Relaxed structures from a DFT study of an O vacancy in a stack of amorphous Al2O3 between TiN(001) electrodes with 5.2 more O per nm²

They can include metastable forms and reference structures, such as a clean host or a free molecule. Learned potentials proposed many of the starting structures, and made any amorphous part.

A periodic cell (Al68N65O113Ti65), relaxed in r2SCAN:
311
Lattice="10.79 0 0 0 10.79 0 0.1492 -0.0123 27.499" pbc="T T T"
Ti 8.824 4.158 0.008
N 0.969 0.544 0.133
N 5.149 1.321 0.149
N 9.307 2.181 0.129
N 2.666 2.983 0.146
N 6.802 3.825 0.136
N 0.17 4.613 0.108
Ti 2.31 5.032 0.07
N 4.323 5.466 0.096
N 8.478 6.356 0.114
Ti 10.618 6.851 0.085
Ti 8.06 8.487 0.058
N 7.626 10.465 0.141
N 1.834 7.159 0.237
N 5.941 7.958 0.191
N 10.117 8.844 0.181
N 3.492 9.619 0.202
N 8.874 4.239 2.135
N 9.706 0.106 2.2
Ti 0.978 0.54 2.228
N 3.071 0.92 2.209
Ti 5.145 1.347 2.207
N 7.215 1.752 2.199
Ti 9.298 2.141 2.214
N 0.584 2.581 2.185
Ti 2.685 2.975 2.225
N 4.73 3.404 2.228
Ti 6.773 3.801 2.214
Ti 0.173 4.61 2.199
N 2.246 5.061 2.187
Ti 4.332 5.469 2.24
N 6.386 5.899 2.162
Ti 8.447 6.326 2.196
N 10.542 6.739 2.189
N 3.9 7.556 2.226
Ti 5.926 7.979 2.221
N 8.041 8.406 2.179
N 1.412 9.241 2.221
Ti 3.487 9.645 2.236
N 5.555 10.056 2.209
Ti 7.627 10.493 2.233
Ti 1.864 7.165 2.256
Ti 10.13 8.867 2.258
Ti 9.707 0.103 4.333
N 0.992 0.51 4.33
N 5.146 1.336 4.327
Ti 7.218 1.755 4.344
N 9.294 2.168 4.322
N 2.655 2.996 4.332
N 6.801 3.827 4.329
Ti 8.879 4.248 4.315
N 0.163 4.659 4.32
Ti 2.235 5.07 4.315
N 4.314 5.483 4.345
Ti 6.391 5.894 4.321
N 8.462 6.319 4.316
Ti 10.534 6.732 4.301
N 1.821 7.148 4.349
N 5.972 7.977 4.332
Ti 8.047 8.395 4.309
N 10.122 8.815 4.348
Ti 1.404 9.223 4.337
N 3.481 9.636 4.338
Ti 5.558 10.054 4.349
N 7.634 10.472 4.334
Ti 3.073 0.919 4.353
Ti 0.581 2.586 4.35
Ti 4.732 3.407 4.364
Ti 3.894 7.563 4.368
Ti 0.984 0.492 6.44
Ti 5.146 1.325 6.43
Ti 9.309 2.15 6.437
Ti 2.642 2.998 6.433
Ti 0.158 4.681 6.426
Ti 8.483 6.349 6.426
Ti 5.992 7.981 6.425
Ti 3.472 9.63 6.43
Ti 7.656 10.46 6.432
N 9.713 0.092 6.463
N 3.065 0.918 6.489
N 7.225 1.748 6.479
N 0.579 2.591 6.491
N 4.725 3.409 6.498
Ti 6.809 3.833 6.451
N 8.883 4.249 6.48
N 2.228 5.073 6.483
Ti 4.301 5.492 6.464
N 6.395 5.906 6.476
N 10.527 6.738 6.453
Ti 1.783 7.148 6.459
N 3.897 7.562 6.5
N 8.049 8.4 6.485
Ti 10.115 8.814 6.464
N 1.4 9.221 6.474
N 5.561 10.049 6.475
N 1.025 0.513 8.496
N 5.132 1.331 8.494
N 9.313 2.173 8.485
N 2.651 2.984 8.516
N 6.815 3.818 8.505
N 4.315 5.497 8.517
N 8.447 6.344 8.503
N 1.792 7.134 8.487
N 5.994 7.973 8.507
N 10.097 8.817 8.527
N 3.483 9.627 8.499
N 7.643 10.473 8.532
N 0.145 4.685 8.564
Ti 3.059 0.89 8.7
Ti 7.235 1.698 8.689
Ti 0.604 2.58 8.7
Ti 4.672 3.352 8.667
Ti 8.904 4.235 8.661
Ti 6.457 5.951 8.699
Ti 3.919 7.59 8.667
Ti 5.54 10.047 8.723
Ti 2.177 5.109 8.771
Ti 8.012 8.453 8.823
Ti 1.413 9.198 8.808
Ti 9.768 0.113 8.888
Ti 10.454 6.768 8.941
O 7.17 1.935 10.484
O 4.851 3.629 10.521
O 2.512 5.185 10.542
O 6.293 5.606 10.51
O 3.928 7.316 10.547
O 1.57 8.994 10.514
O 5.5 9.965 10.525
O 9.993 0.186 10.569
O 3.107 0.938 10.617
O 0.579 2.636 10.61
O 8.644 4.132 10.558
O 10.176 6.906 10.665
O 7.908 8.545 10.746
Al 6.766 3.783 10.848
Al 4.425 5.544 10.836
Al 9.993 3.448 11.512
Al 2.635 8.102 11.569
Al 4.364 0.168 11.743
Al 1.977 1.919 11.664
Al 9.3 8.002 11.75
Al 6.826 9.649 11.861
Al 7.315 1.476 12.266
O 2.68 3.399 12.278
Al 1.883 5.002 12.304
O 3.583 9.399 12.34
Al 10.079 0.1 12.404
O 8.248 10.647 12.38
O 5.97 0.315 12.523
O 9.085 2.235 12.453
O 6.387 3.11 12.524
O 0.137 4.555 12.485
O 10.452 9.117 12.516
O 4.522 5.262 12.586
O 1.977 6.8 12.555
O 1.005 0.9 12.71
Al 4.505 3.352 12.739
O 4.017 1.506 12.949
O 6.053 8.543 13.135
O 8.671 7.707 13.396
Al 4.407 8.777 13.768
Al 10.441 8.328 14.133
Al 9.257 2.424 14.222
O 9.979 0.532 14.273
O 8.914 4.231 14.344
O 1.909 4.951 14.298
Al 7.21 7.921 14.313
Al 10.751 4.636 14.371
Al 4.8 5.655 14.431
Al 1.957 6.857 14.443
O 3.841 7.22 14.399
O 1.466 8.624 14.412
Al 0.931 1.238 14.514
O 4.405 3.863 14.549
O 10.701 6.542 14.459
O 0.139 2.823 14.617
O 6.551 6.23 14.645
Al 4.016 1.052 14.674
O 2.544 1.98 14.897
O 3.85 10.06 14.899
O 7.894 1.532 14.956
Al 2.766 3.667 15.218
Al 7.822 5.15 15.337
O 7.311 9.46 15.367
Al 8.752 10.623 15.392
O 9.821 9.05 15.642
Al 2.284 9.529 15.646
O 1.327 0.157 15.903
O 5.172 1.473 15.936
Al 6.719 2.259 15.983
O 1.554 6.823 16.209
O 6.937 3.964 16.264
Al 10.556 6.455 16.293
O 10.716 4.712 16.355
O 8.703 6.322 16.353
O 4.442 5.638 16.466
O 2.381 3.736 16.97
Al 6.746 9.088 17.028
O 8.929 0.134 17.188
Al 5.501 6.835 17.18
O 2.787 8.826 17.205
Al 9.797 9.257 17.441
Al 0.651 3.648 17.51
O 10.84 1.981 17.559
Al 1.325 0.691 17.653
O 6.936 1.896 17.732
O 3.257 0.905 17.821
Al 5.069 1.435 17.831
Al 3.647 4.734 17.82
Al 1.734 7.421 17.822
O 10.559 7.48 17.839
Al 8.252 6.735 18.024
O 8.177 8.518 17.977
O 0.54 9.897 18.042
O 5.653 10.161 18.06
Al 9.029 1.669 18.249
O 4.86 3.367 18.159
Al 6.841 3.836 18.15
O 6.716 5.857 18.162
Al 4.125 9.192 18.247
O 8.711 3.522 18.354
O 2.371 5.872 18.484
O 4.591 7.513 18.588
O 0.379 3.968 19.313
O 9.199 6.154 19.459
O 1.46 0.718 19.566
Al 3.191 1.019 19.624
O 1.454 7.842 19.635
O 5.015 1.267 19.738
Al 9.449 4.394 19.675
O 4.316 5.25 19.847
Al 0.943 9.789 19.793
O 3.697 9.897 19.821
O 6.611 3.778 19.908
Al 10.456 7.422 19.886
O 9.214 1.225 20.019
Al 4.832 3.387 20.148
Al 5.261 6.851 20.149
O 10.008 9.196 20.108
O 3.058 2.765 20.2
Al 2.763 6.287 20.171
Al 5.649 10.298 20.205
O 6.197 8.491 20.368
Al 1.526 3.485 20.619
Al 8.833 10.335 20.995
O 3.742 7.449 21.144
O 7.1 0.15 21.157
O 1.851 5.148 21.201
O 8.907 3.883 21.303
O 6.548 6.186 21.309
O 1.66 9.772 21.436
Al 6.914 4.365 21.537
Al 9.641 2.119 21.633
O 10.637 6.856 21.638
Al 3.387 9.165 21.616
Al 6.965 7.855 21.813
O 0.558 2.677 21.851
O 5.348 3.447 21.935
O 4.899 10.092 21.913
O 8.477 8.703 22.039
O 9.883 0.331 22.247
Al 0.932 5.769 22.531
Al 6.028 0.405 22.656
Al 0.654 10.453 22.731
Al 9.743 7.799 22.859
O 7.295 4.617 23.289
O 4.715 1.368 23.433
O 9.043 2.45 23.394
O 1.625 0.922 23.525
Al 4.501 3.319 23.537
O 2.758 3.525 23.469
O 6.41 7.745 23.514
O 0.219 8.877 23.497
O 3.042 9.435 23.481
Al 1.241 2.714 23.61
Al 9.017 4.315 23.643
O 0.139 4.575 23.611
O 1.996 6.721 23.578
O 9.01 6.454 23.724
O 4.691 5.282 23.801
O 7.326 10.642 23.789
Al 3.298 0.376 23.982
Al 6.291 5.951 23.952
Al 1.819 8.376 24.208
Al 8.529 1.077 24.423
Al 3.243 5.855 24.552
Al 6.952 9.06 24.622
O 0.691 2.876 25.439
O 4.874 3.308 25.407
O 9.713 0.254 25.455
O 9.201 4.524 25.526
Al 0.339 4.763 25.498
Al 8.75 6.481 25.509
O 3.787 7.284 25.514
O 7.455 1.817 25.606
O 6.907 6.018 25.612
O 8.227 8.3 25.616
O 5.677 9.721 25.615
O 3.251 0.762 25.668
O 2.141 5.091 25.698
O 1.579 9.087 25.748
O 10.628 6.556 25.754
Ti 4.89 3.363 27.111
Ti 9.858 0.105 27.208
Ti 7.336 1.721 27.328
Ti 0.752 2.516 27.265
Ti 3.991 7.539 27.252
Ti 5.653 10 27.347
Ti 3.238 0.908 27.375
Ti 6.482 5.907 27.456
Ti 1.564 9.259 27.458

A periodic cell (Al68N65O113Ti65), relaxed in r2SCAN:
311
Lattice="10.79 0 0 0 10.79 0 0.1492 -0.0123 27.499" pbc="T T T"
Ti 8.8 4.164 0.045
Ti 6.292 5.947 -0.003
N 0.948 0.566 0.142
N 9.283 2.193 0.134
N 6.774 3.836 0.144
N 0.142 4.626 0.113
Ti 2.288 5.05 0.09
N 4.29 5.507 0.061
N 8.465 6.375 0.115
Ti 10.6 6.871 0.095
Ti 8.053 8.51 0.071
N 7.599 10.48 0.138
N 5.128 1.337 0.152
N 2.647 2.996 0.154
N 1.812 7.185 0.227
N 5.907 7.975 0.182
N 10.095 8.864 0.179
N 3.471 9.625 0.198
N 8.849 4.254 2.141
N 9.683 0.122 2.199
Ti 0.957 0.554 2.236
N 3.05 0.935 2.21
Ti 5.123 1.36 2.211
N 7.192 1.767 2.201
Ti 9.272 2.155 2.22
N 0.562 2.596 2.187
Ti 2.667 2.991 2.228
N 4.705 3.423 2.227
Ti 6.744 3.815 2.215
Ti 0.154 4.628 2.197
N 2.223 5.079 2.19
Ti 4.303 5.493 2.236
N 6.361 5.919 2.158
Ti 8.427 6.344 2.193
N 10.521 6.756 2.188
N 3.876 7.573 2.22
Ti 5.896 7.999 2.216
N 8.018 8.423 2.178
N 1.389 9.259 2.223
Ti 3.463 9.656 2.232
N 5.532 10.072 2.205
Ti 7.604 10.51 2.233
Ti 1.842 7.188 2.259
Ti 10.111 8.882 2.264
Ti 9.684 0.118 4.33
N 0.97 0.525 4.331
N 5.124 1.351 4.324
Ti 7.192 1.771 4.349
N 9.271 2.183 4.32
N 2.634 3.011 4.328
N 6.778 3.844 4.329
Ti 8.857 4.263 4.315
N 0.142 4.675 4.314
Ti 2.214 5.085 4.308
N 4.291 5.5 4.342
Ti 6.367 5.912 4.308
N 8.441 6.336 4.311
Ti 10.514 6.747 4.3
N 1.8 7.165 4.345
N 5.949 7.994 4.322
Ti 8.024 8.413 4.314
N 10.101 8.831 4.347
Ti 1.383 9.24 4.336
N 3.46 9.651 4.332
Ti 5.537 10.069 4.347
N 7.613 10.489 4.328
Ti 3.054 0.932 4.357
Ti 0.562 2.602 4.363
Ti 4.708 3.424 4.372
Ti 3.872 7.58 4.37
Ti 0.955 0.499 6.436
Ti 5.126 1.336 6.425
Ti 9.288 2.159 6.431
Ti 2.625 3.007 6.43
Ti 0.136 4.697 6.415
Ti 8.467 6.365 6.414
Ti 1.763 7.166 6.446
Ti 5.967 7.999 6.413
Ti 3.451 9.646 6.424
Ti 7.642 10.478 6.421
N 9.691 0.107 6.466
N 3.043 0.93 6.494
N 7.203 1.767 6.48
N 0.558 2.601 6.49
N 4.704 3.424 6.501
Ti 6.785 3.859 6.451
N 8.862 4.264 6.475
N 2.208 5.086 6.483
Ti 4.28 5.506 6.459
N 6.373 5.926 6.468
N 10.507 6.754 6.452
N 3.876 7.577 6.492
N 8.031 8.418 6.492
Ti 10.101 8.835 6.45
N 1.381 9.235 6.476
N 5.543 10.064 6.474
N 0.984 0.516 8.52
N 5.114 1.34 8.493
N 9.289 2.175 8.485
N 2.63 2.993 8.517
N 6.791 3.86 8.518
N 4.294 5.51 8.516
N 8.431 6.36 8.49
N 1.771 7.144 8.482
N 5.976 7.991 8.495
N 10.085 8.839 8.527
N 3.471 9.641 8.494
N 7.631 10.494 8.529
Ti 7.22 1.711 8.627
Ti 0.58 2.577 8.626
Ti 4.635 3.366 8.627
Ti 8.896 4.265 8.618
N 0.131 4.695 8.553
Ti 3.89 7.61 8.623
Ti 3.061 0.893 8.664
Ti 2.146 5.114 8.725
Ti 6.437 5.995 8.657
Ti 8.014 8.466 8.74
Ti 5.534 10.048 8.705
Ti 1.381 9.222 8.781
Ti 9.722 0.121 8.914
Ti 10.456 6.771 8.899
O 7.146 2.033 10.437
O 4.82 3.65 10.543
O 8.644 4.17 10.545
O 2.498 5.158 10.526
O 6.255 5.675 10.49
O 3.898 7.334 10.527
O 1.56 9.05 10.501
O 5.527 9.928 10.53
O 3.156 0.952 10.618
O 0.541 2.606 10.598
O 10.202 6.855 10.637
O 9.804 0.133 10.652
Al 6.751 3.888 10.709
O 7.968 8.573 10.747
Al 4.391 5.569 10.77
Al 9.969 3.431 11.459
Al 2.627 8.132 11.515
Al 1.93 1.892 11.557
Al 4.469 0.176 11.667
Al 9.326 7.927 11.717
Al 6.928 9.601 11.853
Al 7.266 1.759 12.18
Al 1.91 4.982 12.232
O 2.651 3.314 12.328
O 3.609 9.419 12.327
O 6.233 0.37 12.373
O 9.041 2.188 12.43
Al 10.186 10.731 12.392
O 6.415 3.298 12.479
O 0.147 4.522 12.456
O 4.421 5.285 12.548
O 1.967 6.817 12.528
O 10.577 8.965 12.495
O 1.071 0.798 12.644
Al 4.527 3.374 12.608
O 4.267 1.492 12.926
O 8.383 10.183 12.897
O 6.085 8.514 13.103
O 8.715 7.53 13.374
Al 4.441 8.729 13.702
Al 10.452 8.234 14.102
O 10.07 0.546 14.223
Al 9.34 2.318 14.198
O 8.956 4.131 14.329
Al 10.768 4.574 14.291
O 1.93 4.938 14.262
Al 7.228 7.806 14.252
Al 0.998 1.141 14.445
Al 4.79 5.618 14.375
Al 1.99 6.834 14.36
O 3.853 7.204 14.39
O 4.406 3.824 14.474
O 10.758 6.486 14.479
Al 4.152 1 14.609
O 0.249 2.778 14.576
O 6.528 6.168 14.622
O 1.461 8.548 14.551
Al 8.563 10.405 14.685
O 2.629 1.809 14.802
O 7.912 1.403 14.873
O 3.958 10.012 14.878
Al 2.737 3.503 14.977
Al 7.8 5.055 15.27
O 7.173 9.299 15.427
O 9.696 9.105 15.464
Al 2.409 9.514 15.636
O 1.376 0.088 15.877
O 5.226 1.462 15.94
Al 6.821 2.152 15.968
O 7.027 3.838 16.236
Al 10.488 6.34 16.24
O 1.684 6.636 16.231
O 10.655 4.636 16.347
O 8.658 6.243 16.287
O 4.306 5.566 16.448
O 2.196 3.696 16.738
Al 2.656 5.371 16.932
O 2.876 8.773 17.207
Al 7.223 9.643 17.208
Al 9.796 9.187 17.278
Al 0.5 3.455 17.431
O 8.693 10.699 17.42
O 10.726 1.793 17.487
O 10.58 7.525 17.532
Al 1.331 0.62 17.604
O 7.017 1.807 17.728
O 3.22 1.054 17.758
Al 4.959 1.661 17.764
Al 1.573 7.641 17.849
O 8.157 8.337 17.909
Al 5.063 5.502 18.045
Al 8.2 6.6 17.968
O 0.525 9.819 17.982
O 5.748 9.988 18.092
O 5.05 3.486 18.16
Al 7.015 3.656 18.195
O 6.829 5.542 18.187
Al 4.295 8.95 18.24
Al 8.994 1.533 18.322
O 8.828 3.422 18.377
O 2.356 6.073 18.495
O 4.91 7.331 18.529
O 0.46 3.862 19.229
O 9.328 6.14 19.353
O 1.461 0.677 19.477
Al 3.202 0.961 19.561
O 5.032 1.269 19.614
O 1.272 7.923 19.631
Al 9.554 4.364 19.672
O 3.74 9.837 19.704
Al 0.853 9.799 19.797
O 4.454 5.305 19.856
O 6.706 3.617 19.967
O 9.242 1.2 20.088
Al 4.895 3.302 20.145
Al 10.368 7.457 20.083
O 9.922 9.219 20.116
O 3.114 2.702 20.204
Al 2.845 6.195 20.181
Al 5.656 10.323 20.177
Al 5.31 6.972 20.276
O 6.22 8.536 20.507
Al 1.571 3.413 20.585
O 1.847 5.109 21.138
O 3.71 7.485 21.075
Al 8.837 10.346 21.097
O 7.096 0.159 21.169
O 8.996 3.901 21.288
O 6.638 6.195 21.287
O 1.654 9.825 21.409
Al 6.947 4.345 21.549
Al 3.356 9.216 21.601
Al 9.688 2.119 21.683
O 10.603 6.815 21.721
O 4.81 10.242 21.825
O 0.61 2.67 21.853
O 5.336 3.464 21.93
Al 7.07 7.836 21.891
O 8.561 8.698 22.132
O 9.941 0.316 22.307
Al 0.95 5.707 22.526
Al 6.011 0.424 22.664
Al 0.712 10.408 22.823
Al 9.808 7.79 23.022
O 7.3 4.6 23.287
O 9.029 2.451 23.391
O 1.675 0.943 23.531
O 4.728 1.401 23.46
O 2.765 3.625 23.494
O 2.035 6.665 23.501
O 6.405 7.745 23.529
O 0.348 8.815 23.55
O 3.083 9.442 23.459
Al 4.52 3.335 23.561
O 0.132 4.556 23.619
Al 1.271 2.732 23.655
Al 9.018 4.319 23.695
O 4.717 5.301 23.793
O 8.968 6.436 23.763
O 7.308 10.641 23.78
Al 3.327 0.378 24.014
Al 6.316 5.943 23.99
Al 2.05 8.273 24.346
Al 8.511 1.084 24.446
Al 3.206 5.747 24.515
Al 6.938 9.068 24.653
O 0.686 2.875 25.446
O 4.854 3.339 25.412
O 3.555 7.345 25.41
O 9.696 0.258 25.456
O 9.19 4.518 25.541
Al 0.316 4.761 25.537
O 7.425 1.831 25.6
O 6.896 6.021 25.634
Al 8.727 6.475 25.561
O 8.224 8.309 25.612
O 5.636 9.723 25.602
O 3.259 0.785 25.684
O 2.108 5.085 25.71
O 1.585 9.186 25.742
O 10.615 6.563 25.752
Ti 4.87 3.384 27.127
Ti 9.833 0.124 27.221
Ti 3.923 7.56 27.207
Ti 7.307 1.735 27.332
Ti 0.733 2.521 27.293
Ti 3.224 0.931 27.396
Ti 5.626 10.005 27.353
Ti 1.528 9.289 27.458

A periodic cell (Al68N65O113Ti65), relaxed in r2SCAN:
311
Lattice="10.79 0 0 0 10.79 0 0.1492 -0.0123 27.499" pbc="T T T"
Ti 8.807 4.152 0.044
N 0.962 0.557 0.143
N 9.295 2.186 0.135
N 6.786 3.824 0.148
N 0.147 4.618 0.122
Ti 2.295 5.045 0.09
N 4.298 5.5 0.07
N 8.47 6.368 0.123
Ti 10.61 6.866 0.096
Ti 8.061 8.505 0.074
N 7.609 10.47 0.135
N 5.14 1.326 0.152
N 2.658 2.988 0.159
N 1.826 7.173 0.229
N 5.916 7.963 0.183
N 10.108 8.855 0.179
N 3.482 9.615 0.2
N 8.858 4.245 2.144
N 9.695 0.115 2.198
Ti 0.968 0.546 2.235
N 3.062 0.927 2.211
Ti 5.138 1.351 2.208
N 7.202 1.759 2.201
Ti 9.281 2.145 2.22
N 0.573 2.588 2.187
Ti 2.679 2.983 2.229
N 4.716 3.415 2.231
Ti 6.756 3.803 2.216
Ti 0.162 4.62 2.198
N 2.234 5.07 2.195
Ti 4.316 5.487 2.242
N 6.371 5.91 2.165
Ti 8.433 6.337 2.194
N 10.532 6.747 2.189
N 3.888 7.565 2.233
Ti 5.903 7.99 2.216
N 8.028 8.415 2.176
N 1.402 9.251 2.221
Ti 3.474 9.646 2.229
N 5.543 10.064 2.204
Ti 7.616 10.502 2.231
Ti 1.859 7.179 2.26
Ti 10.124 8.875 2.261
Ti 9.693 0.114 4.33
N 0.983 0.518 4.327
N 5.136 1.343 4.329
Ti 7.2 1.76 4.341
N 9.281 2.176 4.319
N 2.646 3.003 4.329
N 6.789 3.834 4.335
Ti 8.866 4.252 4.318
N 0.153 4.665 4.309
Ti 2.228 5.076 4.317
N 4.304 5.492 4.346
Ti 6.38 5.903 4.321
N 8.453 6.328 4.307
Ti 10.524 6.737 4.3
N 1.813 7.157 4.338
N 5.962 7.987 4.32
Ti 8.035 8.408 4.303
N 10.114 8.825 4.335
Ti 1.397 9.236 4.33
N 3.472 9.646 4.332
Ti 5.549 10.065 4.347
N 7.622 10.483 4.325
Ti 3.069 0.926 4.353
Ti 0.576 2.594 4.358
Ti 4.719 3.413 4.381
Ti 3.888 7.575 4.375
Ti 0.98 0.497 6.428
Ti 5.141 1.334 6.435
Ti 9.284 2.157 6.428
Ti 2.643 2.99 6.431
Ti 0.152 4.675 6.404
Ti 8.47 6.356 6.404
N 10.523 6.744 6.441
Ti 1.787 7.17 6.427
Ti 5.984 7.997 6.41
Ti 10.116 8.828 6.429
Ti 3.458 9.652 6.423
Ti 7.641 10.483 6.415
N 9.703 0.104 6.463
N 3.058 0.926 6.498
N 7.209 1.759 6.487
N 0.569 2.591 6.488
N 4.715 3.416 6.512
Ti 6.793 3.828 6.46
N 8.87 4.254 6.468
N 2.225 5.078 6.49
Ti 4.3 5.496 6.463
N 6.387 5.917 6.484
N 3.893 7.573 6.485
N 8.044 8.415 6.473
N 1.396 9.233 6.466
N 5.553 10.06 6.471
N 1.004 0.51 8.501
N 5.117 1.337 8.516
N 9.291 2.17 8.479
N 2.637 2.985 8.524
N 0.153 4.668 8.533
N 4.322 5.51 8.537
N 8.441 6.36 8.476
N 1.798 7.154 8.468
N 6.003 7.989 8.494
N 10.107 8.832 8.478
N 3.473 9.641 8.504
N 7.638 10.486 8.506
Ti 0.603 2.575 8.636
Ti 4.643 3.355 8.623
N 6.786 3.832 8.56
Ti 8.911 4.242 8.6
Ti 6.469 6.011 8.628
Ti 3.891 7.618 8.589
Ti 3.055 0.888 8.709
Ti 7.219 1.695 8.745
Ti 2.161 5.098 8.69
Ti 5.553 10.044 8.695
Ti 9.727 0.114 8.781
Ti 10.508 6.756 8.77
Ti 8.043 8.47 8.752
Ti 1.385 9.222 8.793
O 9.812 0.067 10.52
O 7.137 1.933 10.543
O 8.631 4.146 10.486
O 2.528 5.176 10.523
O 10.372 6.802 10.501
O 3.92 7.368 10.488
O 1.525 9.108 10.54
O 5.57 9.964 10.51
O 0.555 2.579 10.615
O 4.787 3.685 10.57
O 6.313 5.714 10.555
O 3.087 0.932 10.675
Al 6.767 3.831 10.696
Al 4.386 5.586 10.685
O 8.046 8.594 10.707
Al 9.955 3.435 11.407
Al 2.679 8.195 11.472
Al 9.249 7.533 11.611
Al 4.515 0.181 11.67
Al 1.851 1.838 11.663
Al 6.972 9.534 11.872
Al 1.774 5.079 12.141
Al 10.158 10.481 12.159
O 10.832 4.667 12.322
O 3.666 9.43 12.327
O 9.108 2.243 12.388
O 2.54 3.369 12.392
O 6.412 3.36 12.439
O 6.214 0.238 12.493
Al 7.26 1.747 12.464
O 4.769 5.519 12.491
O 8.224 6.533 12.518
O 2.003 6.897 12.477
O 10.32 8.698 12.536
Al 4.55 3.434 12.573
O 0.833 0.668 12.723
Al 6.516 6.392 12.667
O 4.306 1.577 12.847
O 6.098 8.227 12.867
O 8.49 10.295 12.921
Al 4.576 8.694 13.663
Al 9.308 2.487 14.147
O 1.788 5.106 14.125
Al 10.694 4.755 14.151
Al 10.561 8.357 14.227
O 7.62 1.773 14.301
O 4.137 3.9 14.333
Al 2.075 6.914 14.309
O 0.41 2.958 14.376
O 8.987 4.225 14.359
O 6.439 5.771 14.42
O 3.892 7.215 14.402
Al 4.124 1.039 14.53
Al 0.861 1.143 14.539
O 10.518 6.611 14.495
O 1.511 8.626 14.502
O 2.541 1.72 14.631
Al 2.388 3.455 14.599
Al 4.713 5.556 14.629
Al 8.538 10.581 14.691
O 9.893 0.927 14.808
O 4.056 10.016 14.816
Al 7.702 4.934 15.328
O 9.568 9.2 15.422
Al 2.529 9.537 15.617
O 7.189 10.638 15.811
O 1.408 0.043 15.888
O 5.052 1.62 15.872
Al 6.807 1.786 15.875
O 1.733 6.692 16.123
Al 10.242 6.323 16.236
O 7.124 3.563 16.277
O 8.479 6.193 16.337
O 10.626 4.679 16.404
O 2.179 3.707 16.537
O 4.345 5.555 16.452
Al 2.644 5.363 16.801
O 2.947 8.769 17.183
Al 9.755 9.225 17.296
Al 0.606 3.524 17.407
O 10.531 7.547 17.434
O 0.138 1.842 17.537
Al 7.28 10.225 17.519
Al 1.406 0.557 17.617
O 6.76 1.576 17.72
Al 4.87 1.728 17.698
Al 1.542 7.653 17.749
O 8.945 0.021 17.829
O 3.198 1.031 17.789
O 8.061 8.514 17.779
Al 8.001 6.738 17.947
O 0.612 9.715 17.97
Al 5.019 5.444 18.113
O 4.99 3.493 18.18
Al 6.987 3.502 18.152
O 6.783 5.486 18.177
Al 4.307 8.92 18.307
O 5.74 9.966 18.323
O 8.799 3.28 18.439
O 2.341 6.031 18.389
Al 9.411 1.574 18.531
O 4.88 7.289 18.581
O 0.407 3.9 19.226
O 9.227 6.199 19.312
O 1.437 0.621 19.503
Al 3.172 0.956 19.604
Al 9.474 4.405 19.635
O 1.255 7.812 19.602
O 4.961 1.294 19.692
O 3.655 9.812 19.748
Al 0.891 9.729 19.808
O 4.386 5.29 19.895
O 6.683 3.577 19.954
Al 2.751 6.248 20.105
Al 10.325 7.439 20.083
O 3.047 2.713 20.203
Al 4.866 3.248 20.159
O 9.945 9.214 20.15
Al 5.631 10.331 20.198
O 9.379 1.228 20.265
Al 5.246 6.931 20.338
Al 1.529 3.456 20.577
O 6.16 8.505 20.572
O 1.804 5.14 21.112
O 3.647 7.472 21.09
O 7.111 0.151 21.167
Al 8.868 10.351 21.171
O 8.991 3.937 21.289
O 6.613 6.163 21.314
O 1.618 9.768 21.448
Al 6.937 4.317 21.538
Al 3.344 9.205 21.608
O 10.56 6.809 21.724
Al 9.721 2.17 21.771
O 0.638 2.702 21.898
O 5.334 3.431 21.937
Al 7.058 7.812 21.902
O 4.794 10.252 21.85
O 8.55 8.684 22.151
O 9.91 0.303 22.473
Al 0.922 5.714 22.512
Al 6.019 0.427 22.663
Al 0.717 10.381 22.879
Al 9.797 7.78 23.04
O 7.291 4.577 23.291
O 9.042 2.486 23.429
O 1.708 0.944 23.531
O 4.743 1.4 23.486
O 2.027 6.63 23.497
O 6.407 7.728 23.547
O 3.082 9.42 23.475
Al 4.559 3.325 23.576
O 2.789 3.689 23.566
O 0.128 4.573 23.636
O 0.347 8.777 23.59
Al 1.308 2.736 23.677
Al 9.01 4.348 23.706
O 4.739 5.276 23.795
O 8.955 6.419 23.778
O 7.309 10.627 23.782
Al 3.352 0.353 24.017
Al 6.324 5.93 23.989
Al 8.568 1.044 24.409
Al 2.072 8.223 24.355
Al 3.174 5.624 24.453
Al 6.939 9.058 24.652
O 4.877 3.327 25.43
O 3.553 7.285 25.391
O 9.73 0.238 25.468
O 0.697 2.87 25.451
Al 0.31 4.758 25.541
O 7.473 1.787 25.588
O 9.19 4.517 25.559
O 6.899 6.008 25.642
Al 8.726 6.472 25.577
O 8.227 8.302 25.616
O 5.632 9.705 25.605
O 3.267 0.772 25.686
O 2.096 5.08 25.73
O 1.616 9.157 25.749
O 10.613 6.559 25.761
Ti 4.883 3.375 27.142
Ti 9.85 0.112 27.227
Ti 3.926 7.534 27.163
Ti 7.325 1.718 27.311
Ti 0.743 2.515 27.299
Ti 3.234 0.923 27.395
Ti 5.63 9.991 27.353
Ti 6.449 5.93 27.494
Ti 1.545 9.279 27.459
